Relaxed structures from a DFT study of one impact of a neutral 35 eV Ar atom on fluorinated monoclinic HfO2(-111), with 18.3 F per nm²; incident along the normal, aimed at a point 0.1 Å from the highest Hf atom, on a line that passes 0.54 Å from F 1.8 Å above the top and 0.10 Å from Hf at the top

They can include metastable forms, forms that only their symmetry keeps from distorting, and reference structures, such as a clean host or a free molecule. Many lattices were held, and may come from another functional. Learned potentials proposed many of the starting structures, and made any amorphous part.

A slab after an impact (48 F, 36 Hf and 48 O atoms), relaxed in r2SCAN with the first 45 atoms held:
132
Lattice="11.8704 0 0 -4.9449 11.0328 0 0 0 24.8" pbc="T T F"
F 9.338 1.95 2.002
F 3.736 5.632 2
F -1.868 9.308 2
F 6.496 1.331 2.55
F 0.893 5.012 2.549
F 7.156 8.689 2.55
F 2.478 2.905 2.79
F 8.741 6.584 2.793
F 3.136 10.257 2.793
F -0.059 2.375 2.91
F 6.208 6.051 2.912
F 0.603 9.726 2.913
F 7.902 3.656 3.112
F 2.297 7.333 3.113
F -3.308 11.009 3.113
F 10.588 0.273 3.436
F 4.982 3.952 3.436
F -0.624 7.63 3.437
O 4.238 0.622 3.831
Hf 9.644 2.478 3.787
O -1.368 4.301 3.831
Hf 4.039 6.155 3.787
O 4.898 7.978 3.832
Hf -1.566 9.832 3.787
Hf 6.326 0.195 4.047
Hf 0.721 3.875 4.045
Hf 6.986 7.552 4.046
Hf 3.796 2.488 4.232
Hf -1.809 6.166 4.234
Hf 4.457 9.844 4.234
F 8.348 0.873 4.5
F 2.743 4.551 4.499
F -2.862 8.229 4.502
Hf 0.484 0.349 4.714
Hf 6.749 4.027 4.713
Hf 1.144 7.705 4.713
F 1.806 2.053 4.871
O 5.873 2.157 4.941
F 8.072 5.729 4.874
O 0.267 5.835 4.941
F 2.467 9.407 4.875
O 6.533 9.512 4.942
O -0.677 2.062 5.205
O 5.588 5.74 5.205
O -0.017 9.419 5.206
O 8.468 3.194 5.405
O 2.905 6.916 5.454
O -2.702 10.602 5.483
O 3.779 2.89 6.176
O -1.776 6.629 6.207
O 4.475 10.28 6.171
O 6.586 0.141 6.452
O 1.018 3.89 6.485
O 7.261 7.524 6.481
O 0.225 0.284 6.809
O 6.458 3.955 6.787
O 0.902 7.613 6.836
O -1.461 4.105 7.001
Hf 5.498 1.956 7.069
Hf -0.126 5.623 7.149
Hf 6.179 9.335 7.087
O 4.232 0.393 7.295
Hf -0.331 2.323 7.281
Hf 5.992 5.985 7.308
O 4.894 7.783 7.332
Hf 0.386 9.644 7.313
Hf 8.492 3.483 7.42
O 9.633 1.709 7.479
O 4.019 5.358 7.496
Hf 2.948 7.149 7.498
O -1.552 9.039 7.5
Hf -2.653 10.807 7.531
Hf 8.345 0.173 7.706
Hf 2.747 3.807 7.725
Hf -2.856 7.481 7.777
O 8.03 5.506 8.008
O 2.515 9.239 8.047
O 1.656 1.881 8.096
O 7.253 1.914 8.111
O -3.926 9.243 8.2
O 1.676 5.636 8.376
O 4.444 2.852 8.638
O 5.139 10.292 8.647
O -1.128 6.557 8.759
F -0.097 3.883 8.974
O 5.988 6.076 9.386
O 0.471 9.748 9.416
O 9.047 3.719 9.48
O -0.607 1.692 9.565
O 3.308 7.314 9.649
O 3.003 0.396 9.693
O 2.395 3.627 9.878
O 8.061 0.143 9.981
F 6.463 3.5 10.034
O 8.512 7.119 9.982
F -4.377 10.794 10.048
Hf 1.577 1.692 10.138
Hf 7.706 5.249 10.142
Hf 2.311 9.148 10.112
F 6.245 8.454 10.25
O -1.953 8.931 10.256
F 0.898 7.37 10.422
F 5.531 1.135 10.485
Hf 5.293 11.02 10.478
Hf 4.428 3.159 10.608
Hf -1.303 3.297 10.64
Hf 2.136 5.601 10.662
Hf -1.299 7.067 10.682
O 4.145 5.078 10.989
F -0.061 5.208 10.957
Hf 4.93 6.983 11.078
Hf -3.801 8.975 11.079
Hf -0.709 10.389 11.077
F 4.142 9.277 11.196
O 9.547 1.691 11.394
Hf 7.431 1.776 11.352
F -2.296 5.402 11.433
F 3.065 2.042 11.636
F 0.409 2.577 11.667
F 1.397 9.863 11.732
F 8.071 3.65 11.818
F 6.653 5.864 11.759
F 2.974 7.08 11.983
F 6.415 10.236 12.004
F -2.771 10.466 12.011
F -0.585 8.357 12.117
F 5.692 2.791 12.195
F 1.866 4.794 12.367
F -3.261 7.819 12.507
F 4.484 0.17 12.78
F 5.473 7.729 12.754
F 7.466 0.915 12.991
